Relaxed structures: I41/amd YVO4(100) on Fm-3m Cs2TeCl6(111)

2 cells of YVO4(100) on 2 of Cs2TeCl6(111), with [010] along [10-1]; the film is strained by +3.4% and +1.2% in the plane and −0.8% along its normal. The learned potential PET-MAD placed the film on the substrate, for up to three pairs of terminations. DFT then relaxed up to 6 Å on each side of the interface, with the rest of the substrate held and the rest of the film rigid, and the same atoms of each slab alone.

The interface (48 Cl, 16 Cs, 96 O, 8 Te, 24 V and 24 Y atoms), relaxed in r2SCAN+rVV10:
216
Lattice="7.3418 0 0 0 12.7163 0 0 0 57.6" pbc="T T F"
Cl 1.823 1.06 7.24
Cl 5.518 1.053 7.244
Cl 3.67 4.254 7.233
Cl 1.847 7.411 7.244
Cl 5.494 7.418 7.24
Cl 7.341 10.613 7.233
Cs 0.005 4.24 7.313
Cs 3.676 10.598 7.313
Te 0.003 0.001 8.676
Te 3.674 6.359 8.676
Cl 0.001 2.074 10.184
Cl 1.874 5.322 10.184
Cl 5.471 5.323 10.185
Cl 3.671 8.432 10.184
Cl 1.8 11.681 10.185
Cl 5.545 11.68 10.184
Cs 3.676 2.125 10.254
Cs 0.005 8.483 10.254
Cs 0 0 13.238
Cs 3.671 6.358 13.238
Cl 3.671 0.037 13.265
Cl 1.868 3.16 13.265
Cl 5.474 3.16 13.265
Cl 0 6.395 13.265
Cl 1.803 9.519 13.265
Cl 5.539 9.519 13.265
Te 3.671 2.119 14.737
Te 0 8.477 14.737
Cl 1.868 1.078 16.209
Cl 5.474 1.078 16.209
Cs 0 4.239 16.236
Cl 3.671 4.202 16.209
Cl 1.803 7.436 16.209
Cl 5.539 7.436 16.209
Cl 0 10.56 16.209
Cs 3.671 10.597 16.236
Cs 3.671 2.119 19.233
Cs 0 8.477 19.233
Cl 0 2.157 19.259
Cl 1.803 5.28 19.259
Cl 5.539 5.28 19.259
Cl 3.671 8.515 19.259
Cl 1.868 11.638 19.259
Cl 5.474 11.638 19.259
Te 0 4.239 20.732
Te 3.671 10.597 20.732
Cs 0 0 22.23
Cl 1.803 3.198 22.204
Cl 5.539 3.198 22.204
Cl 0 6.321 22.204
Cs 3.671 6.358 22.23
Cl 1.868 9.556 22.204
Cl 5.474 9.556 22.204
Cl 3.671 12.679 22.204
Cs 0.03 4.335 25.189
Cs 3.66 10.694 25.189
Cl 1.768 1.017 25.278
Cl 5.574 1.036 25.303
Cl 3.719 4.357 25.317
Cl 1.92 7.376 25.282
Cl 5.457 7.394 25.299
Cl 7.308 10.714 25.319
Te 0.002 0.151 26.86
Te 3.692 6.509 26.859
Cl 0.041 2.326 27.945
Cl 3.658 8.683 27.944
Cs 3.664 2.314 28.068
Cs 0.034 8.672 28.07
Cl 1.832 5.54 28.468
Cl 5.516 5.636 28.547
Cl 1.865 11.898 28.463
Cl 5.524 11.994 28.551
O 5.485 2.172 30.313
O 1.877 2.837 30.309
O 5.558 8.53 30.313
O 1.826 9.196 30.309
O 3.185 0.582 31.443
O 0.518 6.943 31.445
O 0.522 0.575 31.458
V 1.852 1.685 31.523
V 5.523 3.322 31.528
O 4.186 4.421 31.484
O 6.852 4.434 31.454
Y 1.847 4.839 31.547
O 3.181 6.931 31.455
V 1.853 8.044 31.523
V 5.522 9.68 31.529
O 4.194 10.793 31.455
O 6.86 10.778 31.484
Y 1.857 11.197 31.548
Y 5.54 0.167 31.551
Y 5.505 6.525 31.551
O 5.542 2.209 32.856
O 1.847 2.793 32.855
O 5.5 8.567 32.857
O 1.863 9.151 32.855
O 1.85 5.379 33.733
O 5.527 5.987 33.736
O 1.857 11.737 33.733
O 5.522 12.346 33.736
V 1.852 0.144 35.042
O 0.525 1.218 35.046
Y 5.526 1.685 35.044
Y 1.854 3.321 35.044
O 6.856 3.788 35.049
V 5.529 4.863 35.043
V 1.849 6.502 35.042
O 0.524 7.578 35.045
Y 5.524 8.043 35.044
Y 1.853 9.68 35.044
O 6.854 10.146 35.043
V 5.527 11.221 35.043
O 3.185 1.212 35.053
O 4.195 3.796 35.053
O 3.184 7.568 35.055
O 4.193 10.156 35.058
O 1.834 5.384 36.346
O 5.544 5.983 36.345
O 1.834 11.742 36.346
O 5.544 12.341 36.345
O 5.514 2.2 37.252
O 1.864 2.805 37.252
O 5.514 8.558 37.252
O 1.864 9.164 37.252
Y 5.526 0.138 38.56
O 0.515 0.594 38.563
O 3.171 0.621 38.557
V 1.843 1.687 38.56
V 5.535 3.32 38.558
O 4.207 4.386 38.556
O 6.862 4.413 38.561
Y 1.849 4.867 38.559
Y 5.526 6.496 38.56
O 0.515 6.952 38.563
O 3.171 6.979 38.557
V 1.843 8.045 38.56
V 5.535 9.678 38.558
O 4.207 10.744 38.556
O 6.862 10.771 38.561
Y 1.849 11.225 38.559
O 5.505 2.205 39.868
O 1.873 2.804 39.867
O 5.505 8.563 39.868
O 1.873 9.162 39.867
O 1.844 5.379 40.774
O 5.535 5.985 40.775
O 1.844 11.737 40.774
O 5.535 12.343 40.775
V 1.864 0.141 42.08
O 0.537 1.206 42.078
O 3.191 1.234 42.083
Y 5.52 1.688 42.081
Y 1.855 3.317 42.082
O 4.186 3.773 42.085
O 6.842 3.8 42.079
V 5.514 4.866 42.082
V 1.864 6.499 42.08
O 0.537 7.565 42.078
O 3.191 7.592 42.083
Y 5.52 8.046 42.081
Y 1.855 9.675 42.082
O 4.186 10.132 42.085
O 6.842 10.158 42.079
V 5.514 11.224 42.082
O 1.834 5.384 43.39
O 5.544 5.983 43.389
O 1.834 11.742 43.39
O 5.544 12.341 43.389
O 5.514 2.2 44.295
O 1.864 2.805 44.297
O 5.514 8.558 44.295
O 1.864 9.164 44.297
Y 5.524 0.127 45.614
O 0.525 0.616 45.594
O 3.179 0.607 45.593
V 1.856 1.687 45.595
V 5.521 3.32 45.593
O 4.197 4.397 45.591
O 6.851 4.393 45.593
Y 1.852 4.878 45.615
Y 5.524 6.486 45.614
O 0.525 6.974 45.594
O 3.179 6.965 45.593
V 1.856 8.045 45.595
V 5.521 9.678 45.593
O 4.197 10.755 45.591
O 6.851 10.751 45.593
Y 1.852 11.236 45.615
O 5.52 2.183 46.891
O 1.857 2.825 46.891
O 5.52 8.541 46.891
O 1.857 9.183 46.891
O 1.855 5.393 47.812
O 5.524 5.969 47.811
O 1.855 11.751 47.812
O 5.524 12.327 47.811
Y 5.522 1.63 49.046
Y 1.851 3.369 49.047
Y 5.522 7.988 49.046
Y 1.851 9.727 49.047
V 1.852 0.139 49.175
O 0.531 1.267 49.223
O 3.175 1.268 49.228
O 4.201 3.738 49.225
O 6.846 3.735 49.222
V 5.525 4.864 49.173
V 1.852 6.497 49.175
O 0.531 7.625 49.223
O 3.175 7.626 49.228
O 4.201 10.096 49.225
O 6.846 10.093 49.222
V 5.525 11.222 49.173
O 1.849 5.326 50.355
O 5.525 6.034 50.353
O 1.849 11.684 50.355
O 5.525 12.392 50.353

The strained slab of I41/amd YVO4(100) alone (96 O, 24 V and 24 Y atoms), relaxed in r2SCAN+rVV10:
144
Lattice="7.3418 0 0 0 12.7163 0 0 0 33.6" pbc="T T F"
O 5.527 2.151 6.765
O 1.855 2.857 6.766
O 5.527 8.509 6.766
O 1.855 9.216 6.766
O 0.53 0.564 7.902
O 3.181 0.563 7.901
V 5.527 3.319 7.949
O 4.202 4.445 7.9
O 6.852 4.445 7.901
O 0.53 6.923 7.903
O 3.181 6.92 7.9
V 5.526 9.678 7.949
O 4.202 10.804 7.899
O 6.852 10.803 7.902
V 1.856 1.689 7.95
V 1.856 8.047 7.95
Y 5.526 0.196 8.068
Y 1.856 4.812 8.068
Y 5.526 6.554 8.068
Y 1.856 11.17 8.068
O 5.524 2.225 9.313
O 1.858 2.784 9.314
O 5.524 8.584 9.313
O 1.859 9.142 9.314
O 1.857 5.363 10.226
O 5.526 6.004 10.225
O 1.856 11.721 10.226
O 5.526 12.362 10.225
V 1.853 0.142 11.525
O 0.526 1.218 11.523
O 3.186 1.21 11.532
Y 5.527 1.698 11.511
Y 1.856 3.311 11.512
O 4.197 3.8 11.533
O 6.857 3.791 11.524
V 5.53 4.867 11.525
V 1.853 6.5 11.525
O 0.526 7.576 11.523
O 3.186 7.569 11.533
Y 5.527 8.056 11.511
Y 1.856 9.669 11.512
O 6.857 10.149 11.523
O 4.197 10.158 11.534
V 5.53 11.226 11.525
O 1.837 5.385 12.825
O 5.547 5.984 12.825
O 1.837 11.743 12.825
O 5.547 12.342 12.825
O 5.517 2.201 13.731
O 1.867 2.807 13.732
O 5.517 8.559 13.731
O 1.867 9.165 13.732
Y 5.529 0.139 15.04
O 0.518 0.595 15.043
O 3.174 0.622 15.036
V 1.846 1.688 15.04
V 5.538 3.321 15.038
O 4.21 4.387 15.036
O 6.864 4.414 15.041
Y 1.852 4.868 15.039
Y 5.529 6.497 15.04
O 0.518 6.953 15.043
O 3.174 6.98 15.036
V 1.846 8.046 15.04
V 5.538 9.679 15.038
O 4.21 10.745 15.036
O 6.864 10.772 15.041
Y 1.852 11.226 15.039
O 5.508 2.206 16.348
O 1.876 2.805 16.346
O 5.508 8.564 16.348
O 1.876 9.163 16.346
O 1.846 5.38 17.253
O 5.538 5.986 17.254
O 1.846 11.738 17.253
O 5.538 12.344 17.254
V 1.867 0.142 18.56
O 0.539 1.208 18.558
O 3.193 1.235 18.563
Y 5.523 1.689 18.561
Y 1.858 3.318 18.561
O 4.189 3.774 18.565
O 6.844 3.801 18.558
V 5.517 4.867 18.562
V 1.867 6.5 18.56
O 0.539 7.566 18.558
O 3.193 7.593 18.563
Y 5.523 8.047 18.561
Y 1.858 9.676 18.561
O 4.189 10.133 18.565
O 6.844 10.159 18.558
V 5.517 11.225 18.562
O 1.837 5.385 19.869
O 5.547 5.984 19.869
O 1.837 11.743 19.869
O 5.547 12.342 19.869
O 5.517 2.201 20.775
O 1.867 2.807 20.776
O 5.517 8.559 20.775
O 1.867 9.165 20.776
Y 5.526 0.128 22.094
O 0.528 0.617 22.074
O 3.182 0.608 22.073
V 1.859 1.688 22.075
V 5.524 3.321 22.073
O 4.2 4.398 22.071
O 6.853 4.394 22.073
Y 1.855 4.879 22.095
Y 5.526 6.487 22.094
O 0.528 6.975 22.074
O 3.182 6.966 22.073
V 1.859 8.046 22.075
V 5.524 9.679 22.073
O 4.2 10.756 22.071
O 6.853 10.752 22.073
Y 1.855 11.237 22.095
O 5.523 2.184 23.371
O 1.859 2.825 23.371
O 5.523 8.542 23.371
O 1.859 9.184 23.371
O 1.858 5.394 24.291
O 5.527 5.97 24.291
O 1.858 11.752 24.291
O 5.527 12.328 24.291
Y 5.524 1.631 25.526
Y 1.854 3.37 25.527
Y 5.524 7.989 25.526
Y 1.854 9.728 25.527
V 1.855 0.14 25.655
O 0.533 1.268 25.703
O 3.178 1.269 25.708
O 4.204 3.739 25.704
O 6.849 3.736 25.702
V 5.527 4.864 25.653
V 1.855 6.498 25.655
O 0.533 7.626 25.703
O 3.178 7.627 25.708
O 4.204 10.097 25.704
O 6.849 10.094 25.702
V 5.527 11.223 25.653
O 1.851 5.327 26.834
O 5.527 6.035 26.833
O 1.851 11.685 26.834
O 5.527 12.393 26.833
